Relaxed surfaces of AlCrO3 (P63/mmc)

Miller indices refer to the conventional cell with roughly a = 3.1 Å, c = 11.5 Å. A slab's termination, or an adsorbate's site, needn't be the most stable one. Unless it was free, the lattice is the bulk crystal's, which may come from another functional.

A (0001) slab (8 Al, 8 Cr and 24 O atoms), relaxed in r2SCAN with the first 16 atoms held:
40
Lattice="5.3059 0 0 0 6.1094 0 0 0 24.0293" pbc="T T F"
Al 3.542 0.005 11.05
Al 0.889 1.523 11.05
O 4.429 1.533 11.05
O 1.776 3.049 11.05
Al 3.542 3.06 11.05
Al 0.889 4.577 11.05
O 4.429 4.587 11.05
O 1.776 6.104 11.05
O 3.541 0.009 12.98
O 0.888 1.518 12.98
O 3.541 3.064 12.98
O 0.888 4.573 12.98
Cr 2.653 1.538 13.969
Cr 0 3.044 13.969
Cr 2.653 4.592 13.969
Cr 0 6.099 13.969
O 1.754 0.036 7.299
O 4.407 1.492 7.299
O 1.754 3.09 7.299
O 4.407 4.546 7.299
Cr 0.011 0.032 8.098
Cr 2.664 1.495 8.098
Cr 0.011 3.087 8.098
Cr 2.664 4.55 8.098
O 0.89 1.542 9.168
O 3.543 3.04 9.168
O 0.89 4.597 9.168
O 3.543 6.094 9.168
O 1.788 0.005 15.072
O 4.441 1.522 15.072
O 1.788 3.06 15.072
O 4.441 4.577 15.072
Al 1.789 -0.001 16.827
Al 4.442 1.528 16.827
Al 1.789 3.054 16.827
Al 4.442 4.583 16.827
O 3.556 0.001 17.301
O 0.903 1.527 17.301
O 3.556 3.055 17.301
O 0.903 4.581 17.301

A (10-11) slab (32 Al, 32 Cr and 96 O atoms), relaxed in r2SCAN:
160
Lattice="6.1094 0 0 0 23.9538 0 0 0 24.6283" pbc="T T F"
Cr 4.569 0.045 7.248
Cr 3.068 12.022 7.248
O 5.987 1.124 7.387
O 3.179 1.161 7.376
O 1.555 8.494 7.417
O 4.555 8.501 7.42
O 1.65 13.101 7.387
O 4.457 13.137 7.376
O 3.081 20.478 7.42
O 6.082 20.47 7.417
O 0.01 5.954 7.7
O 3.066 6.051 7.72
O 1.518 17.93 7.7
O 4.571 18.028 7.72
Al 3.056 7.847 7.847
Al 4.581 19.824 7.847
Al 0.001 8.641 8.07
Al 1.526 20.617 8.07
Cr 4.631 5.147 8.413
Cr 1.499 5.151 8.416
Cr 0.029 17.128 8.416
Cr 3.006 17.124 8.413
O 3.062 10.786 8.615
O 4.575 22.763 8.615
Al 0 2.118 8.78
Al 3.068 2.143 8.78
O 0.009 10.343 8.798
Al 1.528 14.095 8.78
Al 4.568 14.12 8.78
O 1.518 22.32 8.798
O 0.016 3.861 9.037
O 3.056 3.881 9.024
O 1.512 15.838 9.037
O 4.581 15.857 9.024
O 1.536 1.717 9.608
O 6.1 13.694 9.608
O 4.587 1.765 9.666
O 3.047 7.82 9.743
O 3.05 13.742 9.666
O 4.59 19.797 9.743
O 6.103 7.82 9.769
Cr 1.523 10.875 9.839
Cr 4.614 10.884 9.838
O 1.534 19.797 9.769
Cr 0.005 22.851 9.839
Cr 3.022 22.861 9.838
O 1.518 5.637 10.299
O 4.572 5.635 10.296
O 0.01 17.614 10.299
O 3.065 17.612 10.296
Al 1.526 7.613 10.588
Al 4.57 7.615 10.587
Al 0.001 19.59 10.588
Al 3.067 19.592 10.587
Cr 3.046 4.508 10.993
Cr 6.102 4.503 11.005
O 0.016 11.607 10.964
O 3.065 11.622 10.981
Cr 1.535 16.479 11.005
Cr 4.59 16.485 10.993
O 1.512 23.584 10.964
O 4.572 23.599 10.981
O 1.528 9.497 11.184
O 4.551 9.5 11.18
O 0 21.474 11.184
O 3.086 21.477 11.18
Al 1.522 1.466 11.4
Al 4.577 1.459 11.425
Al 0.005 13.443 11.4
Al 3.06 13.436 11.425
O 1.522 3.359 11.688
O 4.572 3.364 11.709
O 0.006 15.336 11.688
O 3.065 15.341 11.709
O 0.003 1.296 12.3
O 3.04 1.293 12.298
O 1.542 7.166 12.331
O 4.579 7.164 12.329
Cr 3.039 10.227 12.313
Cr 6.094 10.209 12.316
O 1.524 13.272 12.3
O 4.597 13.27 12.298
O 3.058 19.141 12.329
O 6.095 19.143 12.331
Cr 1.543 22.186 12.316
Cr 4.597 22.204 12.313
O 0.01 5.095 12.92
O 3.061 5.101 12.941
O 1.517 17.072 12.92
O 4.576 17.078 12.941
Al 0.005 7.001 13.205
Al 3.06 6.994 13.23
Al 1.522 18.977 13.205
Al 4.577 18.971 13.23
O 1.496 10.936 13.45
O 4.582 10.939 13.445
O 0.031 22.913 13.45
O 3.054 22.916 13.445
Cr 1.536 3.951 13.636
Cr 4.59 3.957 13.625
O 0.01 8.814 13.649
Cr 3.047 15.934 13.625
Cr 6.101 15.928 13.636
O 1.517 20.791 13.649
O 3.07 8.829 13.665
O 4.567 20.806 13.665
Al 0.012 0.845 14.043
Al 3.056 0.846 14.042
Al 1.515 12.822 14.043
Al 4.581 12.823 14.042
O 0.01 2.825 14.334
O 3.065 2.822 14.33
O 1.517 14.802 14.334
O 4.572 14.799 14.33
Cr 1.56 9.552 14.791
Cr 4.577 9.562 14.79
Cr 3.059 21.539 14.79
Cr 6.077 21.529 14.791
O 1.535 0.639 14.886
O 4.589 0.639 14.86
O 3.048 12.616 14.86
O 6.102 12.616 14.886
O 3.046 6.743 15.022
O 6.105 6.694 14.964
O 1.532 18.671 14.964
O 4.591 18.719 15.022
O 1.526 4.579 15.606
O 4.567 4.599 15.592
O 0.001 16.556 15.606
O 3.07 16.575 15.592
Al 1.514 6.317 15.849
Al 4.583 6.341 15.849
O 3.064 10.094 15.832
Al 0.013 18.294 15.849
Al 3.054 18.318 15.849
O 4.573 22.07 15.832
O 0.007 9.65 16.015
O 1.52 21.627 16.015
Cr 3.084 3.308 16.213
Cr 6.061 3.313 16.216
Cr 1.576 15.289 16.216
Cr 4.553 15.285 16.213
Al 3.056 11.796 16.559
Al 4.581 23.773 16.559
Al 1.526 0.612 16.782
Al 0.001 12.589 16.782
O 1.516 2.408 16.91
O 4.573 2.506 16.929
O 0.011 14.385 16.91
O 3.064 14.483 16.929
O 4.705 7.335 17.243
O 1.5 11.935 17.209
O 4.609 11.943 17.212
O 2.932 19.311 17.243
O 0.027 23.912 17.209
O 3.028 23.92 17.212
O 1.403 7.299 17.253
O 0.124 19.276 17.253
Cr 0.013 8.414 17.381
Cr 1.514 20.391 17.381

A (11-20) slab (16 Al, 16 Cr and 48 O atoms), relaxed in r2SCAN:
80
Lattice="5.3059 0 0 0 11.6794 0 0 0 24.9894" pbc="T T F"
O 4.211 1.095 7.101
O 0.932 2.92 7.125
O 4.212 4.745 7.102
O 1.094 6.935 7.102
O 4.374 8.76 7.125
O 1.095 10.584 7.101
Al 4.528 2.92 7.247
Al 0.778 8.76 7.247
Cr 2.653 0 7.361
Cr 2.653 5.84 7.36
Cr 0 0 8.585
Al 1.777 2.92 8.613
Cr 0 5.84 8.584
Al 3.529 8.76 8.613
O 1.745 0.963 8.708
O 3.524 2.92 8.742
O 1.745 4.877 8.708
O 3.561 6.803 8.708
O 1.782 8.76 8.742
O 3.561 10.717 8.708
Cr 2.653 0 10.248
O 4.438 0.975 10.177
O 0.911 2.92 10.185
Al 4.447 2.92 10.213
O 4.438 4.864 10.177
Cr 2.653 5.84 10.247
O 0.868 6.815 10.177
Al 0.859 8.759 10.213
O 4.395 8.759 10.185
O 0.868 10.704 10.177
Cr 0 0 11.704
O 1.771 0.989 11.742
Al 1.789 2.92 11.715
O 3.559 2.92 11.74
O 1.771 4.851 11.742
Cr 0 5.84 11.704
O 3.535 6.828 11.742
O 1.747 8.76 11.74
Al 3.517 8.76 11.715
O 3.535 10.691 11.742
O 4.424 0.989 13.247
O 0.906 2.92 13.25
O 4.424 4.851 13.247
O 0.882 6.828 13.247
O 4.4 8.76 13.25
O 0.882 10.691 13.247
Cr 2.653 0 13.286
Al 4.442 2.92 13.274
Cr 2.653 5.84 13.285
Al 0.864 8.76 13.274
Cr 0 0 14.742
Cr 0 5.84 14.742
O 1.785 0.975 14.812
Al 1.794 2.92 14.776
O 3.564 2.92 14.804
O 1.785 4.864 14.812
O 3.521 6.815 14.812
O 1.742 8.759 14.804
Al 3.512 8.759 14.776
O 3.521 10.704 14.812
O 0.871 2.92 16.248
O 4.435 8.76 16.248
O 4.398 0.963 16.281
O 4.398 4.877 16.281
O 0.908 6.803 16.281
O 0.908 10.717 16.281
Cr 2.653 0 16.405
Al 4.43 2.92 16.377
Cr 2.653 5.84 16.405
Al 0.876 8.76 16.377
Cr 0 0 17.629
Cr 0 5.84 17.629
Al 1.875 2.92 17.742
Al 3.431 8.76 17.742
O 1.558 1.095 17.888
O 3.585 2.92 17.865
O 1.559 4.745 17.887
O 3.747 6.935 17.887
O 1.721 8.76 17.865
O 3.748 10.584 17.888

A (10-10) slab (16 Al, 16 Cr and 48 O atoms), relaxed in r2SCAN:
80
Lattice="6.1094 0 0 0 11.6794 0 0 0 25.7908" pbc="T T F"
O 1.542 8.76 7.09
O 4.597 8.76 7.09
Al 0.015 8.76 7.768
Al 3.069 8.76 7.768
O 0.024 6.71 8.13
O 3.079 6.71 8.13
O 0.024 10.809 8.13
O 3.079 10.809 8.13
Cr 1.552 5.898 8.871
Cr 4.607 5.898 8.871
Cr 1.552 11.621 8.871
Cr 4.607 11.621 8.871
O 0.021 1.2 9.633
O 3.076 1.2 9.633
O 0.021 4.639 9.633
O 3.076 4.639 9.633
O 3.052 8.76 9.695
O 6.107 8.76 9.695
Al 0.021 2.92 10.06
Al 3.076 2.92 10.06
Al 1.525 8.76 10.48
Al 4.58 8.76 10.48
O 1.524 6.703 10.645
O 4.579 6.703 10.645
O 1.524 10.816 10.645
O 4.579 10.816 10.645
O 1.549 2.92 10.931
O 4.603 2.92 10.931
Cr 3.053 0.07 11.552
Cr 6.108 0.07 11.552
Cr 3.053 5.77 11.552
Cr 6.108 5.77 11.552
O 1.526 8.76 12.251
O 4.581 8.76 12.251
O 1.523 0.991 12.561
O 4.577 0.991 12.561
O 1.523 4.848 12.561
O 4.577 4.848 12.561
Al 1.529 2.92 12.683
Al 4.584 2.92 12.683
Al 3.053 8.76 13.108
Al 6.108 8.76 13.108
O 0.005 6.831 13.23
O 3.059 6.831 13.23
O 0.005 10.688 13.23
O 3.059 10.688 13.23
O 0.001 2.92 13.54
O 3.056 2.92 13.54
Cr 1.529 5.909 14.238
Cr 4.584 5.909 14.238
Cr 1.529 11.61 14.238
Cr 4.584 11.61 14.238
O 3.033 8.76 14.86
O 6.088 8.76 14.86
O 0.003 0.864 15.146
O 3.058 0.864 15.146
O 0.003 4.976 15.146
O 3.058 4.976 15.146
Al 0.002 2.92 15.311
Al 3.057 2.92 15.311
Al 1.506 8.76 15.731
Al 4.561 8.76 15.731
O 1.53 2.92 16.096
O 4.584 2.92 16.096
O 1.506 7.04 16.158
O 4.561 7.04 16.158
O 1.506 10.479 16.158
O 4.561 10.479 16.158
Cr 3.03 0.058 16.919
Cr 6.085 0.058 16.919
Cr 3.03 5.782 16.919
Cr 6.085 5.782 16.919
O 1.503 0.871 17.661
O 4.558 0.871 17.661
O 1.503 4.969 17.661
O 4.558 4.969 17.661
Al 1.513 2.92 18.023
Al 4.567 2.92 18.023
O 3.04 2.92 18.701
O 6.095 2.92 18.701

A (21-30) slab (24 Al, 24 Cr and 72 O atoms), relaxed in r2SCAN:
120
Lattice="8.0918 0 0 0 11.6794 0 0 0 26.6139" pbc="T T F"
O 6.314 2.99 7.136
O 2.378 7.618 7.241
O 0.125 1.119 7.511
O 0.158 4.81 7.534
Al 7.932 2.974 7.569
Cr 1.595 6.071 7.855
Cr 1.645 0.074 7.974
O 3.34 2.887 8.047
O 3.205 10.629 8.031
Al 3.29 8.852 8.119
Al 5.063 2.883 8.28
O 5.2 0.954 8.524
O 5.162 4.926 8.603
O 4.883 8.41 8.565
Cr 6.847 0.15 8.782
O 0.418 10.53 8.827
Cr 6.868 5.672 8.875
O 0.363 6.961 8.996
O 0.574 2.944 9.224
Al 0.558 8.757 9.233
Al 2.3 3.152 9.352
O 2.311 5.061 9.404
O 2.259 0.881 9.531
O 2.239 8.706 9.607
Cr 4.021 11.616 9.681
Cr 4.159 5.841 9.903
O 5.755 10.645 10.02
O 5.742 2.916 10.082
Al 5.705 8.707 10.057
O 5.855 6.765 10.231
O 7.494 0.919 10.443
Al 7.448 2.89 10.459
O 7.526 4.864 10.506
O 7.458 8.771 10.512
Cr 1.143 5.893 10.84
Cr 1.135 11.62 10.823
O 2.844 2.955 11.044
O 2.878 6.834 11.22
Al 2.894 8.742 11.22
O 2.854 10.641 11.156
O 4.578 0.927 11.41
Al 4.583 2.845 11.384
O 4.602 4.847 11.502
O 4.641 8.723 11.494
Cr 6.309 11.619 11.757
Cr 6.368 5.816 11.87
O 8.037 2.891 12.124
O 8.057 10.655 12.144
O 8.082 6.826 12.18
Al 8.064 8.747 12.187
O 1.689 0.956 12.404
Al 1.694 2.914 12.386
O 1.69 4.862 12.434
O 1.711 8.746 12.562
Cr 3.449 5.826 12.827
Cr 3.433 11.652 12.761
O 5.151 2.89 13.071
O 5.156 10.656 13.098
O 5.194 6.787 13.19
Al 5.203 8.719 13.156
O 6.884 0.947 13.424
Al 6.876 2.88 13.457
O 6.922 4.816 13.516
O 6.927 8.73 13.543
Cr 0.537 11.665 13.787
Cr 0.554 5.812 13.853
O 2.275 2.907 14.052
O 2.298 6.796 14.21
Al 2.293 8.754 14.228
O 2.297 10.702 14.18
O 3.997 0.987 14.434
Al 4.015 2.907 14.427
O 4.021 4.815 14.47
O 4.041 8.731 14.49
Cr 5.71 11.655 14.744
Cr 5.77 5.78 14.857
O 7.438 2.884 15.12
O 7.477 10.687 15.112
O 7.5 6.767 15.203
Al 7.496 8.684 15.23
O 1.109 0.994 15.394
Al 1.092 2.903 15.394
O 1.133 4.802 15.458
O 1.143 8.795 15.57
Cr 2.844 0.053 15.774
Cr 2.852 5.78 15.791
O 4.621 2.931 16.101
O 4.552 10.703 16.108
O 4.585 6.758 16.171
Al 4.631 8.73 16.155
O 6.224 0.925 16.383
O 6.337 8.756 16.531
Al 6.374 2.868 16.557
O 6.324 4.805 16.594
Cr 7.92 0.002 16.711
Cr 8.057 5.776 16.933
O 1.748 2.866 17.007
O 1.728 6.721 17.083
O 1.675 10.901 17.21
Al 1.687 8.991 17.262
Al 3.428 2.918 17.381
O 3.413 8.784 17.39
O 3.624 1.122 17.618
Cr 5.211 11.512 17.738
O 3.568 4.69 17.787
Cr 5.231 5.99 17.832
O 7.196 2.571 18.049
O 6.916 10.766 18.011
O 6.878 6.794 18.09
Al 7.016 8.723 18.334
Al 0.697 3.013 18.495
O 0.782 4.789 18.583
Cr 2.342 5.914 18.64
O 0.647 8.727 18.567
Cr 2.392 0.231 18.759
Al 4.147 8.814 19.045
O 3.861 6.959 19.103
O 3.829 10.649 19.08
O 1.609 1.778 19.373
O 5.765 8.829 19.478

A (0001) slab (16 Al, 16 Cr and 48 O atoms), relaxed in r2SCAN:
80
Lattice="6.1094 0 0 0 10.6119 0 0 0 25.9594" pbc="T T F"
O 4.505 7.214 6.557
O 1.353 7.926 6.836
O 5.887 10.385 6.895
O 3.058 9.717 7.015
Al 5.982 7.195 7.327
Al 3.108 7.868 7.292
Al 1.295 9.762 7.346
Al 4.41 0.054 7.773
O 3.4 1.254 8.821
O 3.053 7.112 8.948
O 6.095 6.905 9.032
O 0.019 1.474 9.129
O 1.51 4.194 9.069
O 4.599 4.188 9.08
O 1.469 9.565 9.132
O 4.612 9.544 9.184
Cr 3.062 5.018 9.95
Cr 4.645 2.424 9.959
Cr 1.506 2.462 9.959
Cr 6.107 5.03 9.992
Cr 1.535 7.772 10.112
Cr 4.577 7.77 10.134
Cr 0.012 10.45 10.201
Cr 3.068 10.416 10.166
O 0.04 3.304 11.003
O 3.062 3.291 10.959
O 1.547 6.007 10.989
O 4.558 6.002 10.995
O 1.569 0.706 11.087
O 4.569 0.679 11.121
O 0.015 8.616 11.118
O 3.048 8.635 11.114
Al 0.015 3.324 12.907
Al 3.068 3.318 12.88
O 1.544 4.213 12.918
O 4.595 4.216 12.91
Al 1.536 5.985 12.905
Al 4.591 5.988 12.917
Al 1.536 0.682 13.042
O 0.01 1.562 12.98
O 3.062 1.559 13.001
O 0.007 6.865 12.958
O 3.064 6.867 12.98
O 1.54 9.522 13.049
O 4.599 9.519 13.042
Al 4.591 0.679 13.054
Al 0.013 8.624 13.08
Al 3.07 8.63 13.052
O 3.069 3.31 14.841
O 6.103 3.329 14.845
O 1.514 5.985 14.839
O 4.624 6.012 14.873
O 1.503 0.697 14.964
O 4.601 0.701 14.97
O 0.008 8.597 15
O 3.095 8.61 14.956
Cr 1.522 2.464 15.826
Cr 4.59 2.466 15.847
Cr 0.014 5.11 15.794
Cr 3.067 5.144 15.759
Cr 1.59 7.73 16
Cr 4.561 7.768 16
Cr 0.008 10.324 16.01
Cr 3.052 10.336 15.968
O 1.557 4.238 16.775
O 4.524 4.26 16.827
O 3.074 6.78 16.83
O 3.041 1.599 16.927
O 1.545 9.494 16.879
O 4.565 9.5 16.89
O 6.107 1.806 17.011
O 0.345 6.56 17.138
Al 1.355 5.36 18.186
Al 2.928 1.889 18.632
Al 4.349 4.456 18.614
Al 0.053 2.562 18.668
O 0.003 4.411 18.944
O 4.408 2.62 19.123
O 2.832 5.079 19.064
O 1.45 1.908 19.403
